Relaxed structures: Pnma CaSc2O4(001) on F-43m InSb(110)

2 cells of CaSc2O4(001) on 2 of InSb(110), with [010] along [001]; the film is strained by +4.0% and −2.0% in the plane and −0.6% along its normal. The learned potential PET-MAD placed the film on the substrate, for up to three pairs of terminations. DFT then relaxed up to 6 Å on each side of the interface, with the rest of the substrate held and the rest of the film rigid, and the same atoms of each slab alone.

The interface (16 Ca, 20 In, 64 O, 20 Sb and 32 Sc atoms), relaxed in r2SCAN+rVV10:
152
Lattice="0 6.5275 0 -9.2313 0 0 0 0 57.6" pbc="T T F"
Sb -4.616 5.098 6.714
Sb 0 5.098 6.714
In -6.927 3.734 7.532
In -2.311 3.734 7.532
In -9.225 6.472 9.215
In -4.609 6.472 9.215
Sb -6.917 1.583 9.31
Sb -2.302 1.583 9.31
In -6.923 3.264 11.584
In -2.308 3.264 11.584
Sb -4.616 4.896 11.584
Sb 0 4.896 11.584
In -4.616 0 13.892
In 0 0 13.892
Sb -6.923 1.632 13.892
Sb -2.308 1.632 13.892
In -6.923 3.264 16.2
In -2.308 3.264 16.2
Sb -4.616 4.896 16.2
Sb 0 4.896 16.2
In -4.616 0 18.507
In 0 0 18.507
Sb -6.923 1.632 18.507
Sb -2.308 1.632 18.507
In -6.923 3.264 20.815
In -2.308 3.264 20.815
Sb -4.616 4.896 20.815
Sb 0 4.896 20.815
In -4.616 0 23.123
In 0 0 23.123
Sb -6.923 1.632 23.123
Sb -2.308 1.632 23.123
Sb -9.222 4.744 25.3
In -6.835 3.228 25.426
In -2.414 3.278 25.432
Sb -4.646 5.008 25.563
In -9.121 0.374 26.992
In -4.675 0.361 27.777
Sb -2.18 1.742 27.792
Sb -7.043 1.945 27.903
O -4.487 6.324 29.857
O -4.473 3.059 30.029
O -7.194 4.694 30.641
Ca -2.321 3.067 30.698
Ca -2.299 6.357 30.674
O -7.172 1.417 30.912
Sc -5.157 1.473 31.025
Sc -8.305 3.06 31.032
Sc -5.184 4.667 30.978
Sc -8.291 6.311 31.105
O -0.607 1.41 31.226
O -0.625 4.718 31.157
O -3.301 1.413 32.061
O -3.294 4.727 32.052
O -5.634 3.085 32.527
O -5.63 6.294 32.506
O -8.482 3.087 33.028
O -8.468 6.298 33.073
Sc -0.645 1.432 33.398
Sc -0.647 4.694 33.395
Sc -3.841 3.068 33.48
Sc -3.841 6.317 33.462
Ca -6.798 1.428 33.796
Ca -6.795 4.69 33.849
O -1.831 3.06 34.088
O -1.827 6.33 34.101
O -4.345 1.433 34.614
O -4.328 4.69 34.629
O -9.007 1.43 35.312
O -9.007 4.694 35.312
O -6.491 3.053 35.785
O -6.491 6.317 35.785
Ca -2.211 1.436 36.013
Ca -2.211 4.7 36.013
Sc -5.253 1.419 36.478
Sc -8.466 3.065 36.488
Sc -5.253 4.683 36.478
Sc -8.466 6.329 36.488
O -3.847 3.065 36.842
O -3.847 6.329 36.842
O -1.099 3.051 37.459
O -1.099 6.315 37.459
O -8.007 1.432 37.931
O -8.007 4.696 37.931
O -5.26 1.418 38.549
O -5.26 4.682 38.549
Sc -0.639 1.42 38.903
Sc -3.854 3.066 38.912
Sc -0.639 4.683 38.903
Sc -3.854 6.33 38.912
Ca -6.897 3.049 39.378
Ca -6.897 6.313 39.378
O -2.615 1.43 39.605
O -2.615 4.694 39.605
O -0.1 3.055 40.078
O -0.1 6.319 40.078
O -4.716 3.054 40.832
O -4.716 6.318 40.832
O -7.231 1.43 41.305
O -7.231 4.694 41.305
Ca -2.281 3.049 41.532
Ca -2.281 6.313 41.532
Sc -5.255 1.42 42.007
Sc -8.469 3.065 41.997
Sc -5.255 4.684 42.007
Sc -8.469 6.329 41.997
O -0.643 1.419 42.361
O -0.643 4.683 42.361
O -3.393 1.432 42.977
O -3.393 4.696 42.977
O -5.712 3.05 43.451
O -5.712 6.314 43.451
O -8.461 3.066 44.067
O -8.461 6.33 44.067
Sc -0.636 1.416 44.431
Sc -3.851 3.066 44.421
Sc -0.636 4.68 44.431
Sc -3.851 6.33 44.421
Ca -6.827 1.438 44.898
Ca -6.827 4.701 44.898
O -1.875 3.053 45.123
O -1.875 6.316 45.123
O -4.389 1.431 45.598
O -4.389 4.694 45.598
O -8.972 1.43 46.284
O -8.972 4.694 46.284
O -6.44 3.063 46.801
O -6.44 6.326 46.801
Ca -2.15 1.433 47.081
Ca -2.15 4.697 47.081
Sc -8.471 3.063 47.449
Sc -8.471 6.326 47.449
Sc -5.259 1.428 47.513
Sc -5.259 4.692 47.513
O -3.844 3.063 47.855
O -3.844 6.327 47.855
O -1.044 3.063 48.415
O -1.044 6.327 48.415
O -7.851 1.43 48.8
O -7.851 4.694 48.8
O -5.164 1.429 49.764
Sc -3.546 3.067 49.816
O -5.164 4.693 49.764
Sc -3.546 6.33 49.816
Sc -0.47 1.433 50.015
Sc -0.47 4.696 50.015
Ca -6.862 3.062 50.124
Ca -6.862 6.326 50.124
O -2.511 1.435 50.333
O -2.511 4.698 50.333
O -8.928 3.063 50.901
O -8.928 6.327 50.901

The strained slab of Pnma CaSc2O4(001) alone (16 Ca, 64 O and 32 Sc atoms), relaxed in r2SCAN+rVV10:
112
Lattice="0 6.5275 0 -9.2313 0 0 0 0 34.56" pbc="T T F"
O -4.321 3.064 6.831
O -4.321 6.327 6.831
O -7.141 1.431 7.396
O -7.141 4.695 7.396
Ca -2.264 3.064 7.609
Ca -2.264 6.327 7.609
Sc -5.1 1.432 7.72
Sc -5.1 4.696 7.719
Sc -8.189 3.063 7.909
Sc -8.189 6.327 7.909
O -0.558 1.432 7.981
O -0.558 4.695 7.981
O -3.256 1.432 8.929
O -3.256 4.695 8.929
O -5.663 3.062 9.312
O -5.663 6.326 9.312
O -8.453 3.063 9.879
O -8.453 6.327 9.879
Sc -0.635 1.431 10.229
Sc -0.635 4.695 10.229
Sc -3.862 3.063 10.281
Sc -3.862 6.326 10.281
Ca -6.767 1.431 10.659
Ca -6.767 4.695 10.658
O -1.826 3.063 10.915
O -1.826 6.327 10.915
O -4.359 1.43 11.444
O -4.359 4.694 11.444
O -9.013 1.431 12.139
O -9.013 4.695 12.139
O -6.498 3.054 12.612
O -6.498 6.318 12.612
Ca -2.218 1.437 12.84
Ca -2.218 4.701 12.84
Sc -5.259 1.42 13.305
Sc -8.473 3.066 13.315
Sc -5.259 4.683 13.305
Sc -8.473 6.329 13.315
O -3.853 3.066 13.669
O -3.853 6.33 13.669
O -1.105 3.052 14.287
O -1.105 6.316 14.287
O -8.014 1.433 14.758
O -8.014 4.697 14.758
O -5.266 1.419 15.376
O -5.266 4.682 15.376
Sc -0.645 1.42 15.73
Sc -3.861 3.066 15.739
Sc -0.645 4.684 15.73
Sc -3.861 6.33 15.739
Ca -6.903 3.05 16.205
Ca -6.903 6.314 16.205
O -2.622 1.431 16.432
O -2.622 4.695 16.432
O -0.106 3.056 16.905
O -0.106 6.319 16.905
O -4.723 3.055 17.659
O -4.723 6.319 17.659
O -7.238 1.431 18.132
O -7.238 4.695 18.132
Ca -2.288 3.05 18.359
Ca -2.288 6.313 18.359
Sc -5.261 1.421 18.834
Sc -8.475 3.066 18.824
Sc -5.261 4.685 18.834
Sc -8.475 6.33 18.824
O -0.65 1.419 19.188
O -0.65 4.683 19.188
O -3.4 1.432 19.804
O -3.4 4.696 19.804
O -5.719 3.051 20.278
O -5.719 6.315 20.278
O -8.468 3.067 20.894
O -8.468 6.33 20.894
Sc -3.857 3.066 21.249
Sc -3.857 6.33 21.249
Sc -0.642 1.417 21.259
Sc -0.642 4.681 21.259
Ca -6.834 1.438 21.725
Ca -6.834 4.702 21.725
O -1.882 3.053 21.95
O -1.882 6.317 21.95
O -4.395 1.431 22.425
O -4.395 4.695 22.425
O -8.978 1.431 23.111
O -8.978 4.695 23.111
O -6.447 3.063 23.628
O -6.447 6.327 23.628
Ca -2.157 1.434 23.908
Ca -2.157 4.698 23.908
Sc -5.266 1.429 24.34
Sc -8.478 3.063 24.276
Sc -5.266 4.693 24.34
Sc -8.478 6.327 24.276
O -3.851 3.064 24.682
O -3.851 6.328 24.682
O -1.051 3.064 25.242
O -1.051 6.327 25.242
O -7.858 1.431 25.627
O -7.858 4.695 25.627
O -5.17 1.43 26.591
Sc -3.553 3.067 26.643
O -5.17 4.694 26.591
Sc -3.553 6.331 26.643
Sc -0.476 1.433 26.842
Sc -0.476 4.697 26.842
Ca -6.868 3.063 26.951
Ca -6.868 6.327 26.951
O -2.517 1.435 27.16
O -2.517 4.699 27.16
O -8.935 3.064 27.728
O -8.935 6.328 27.728
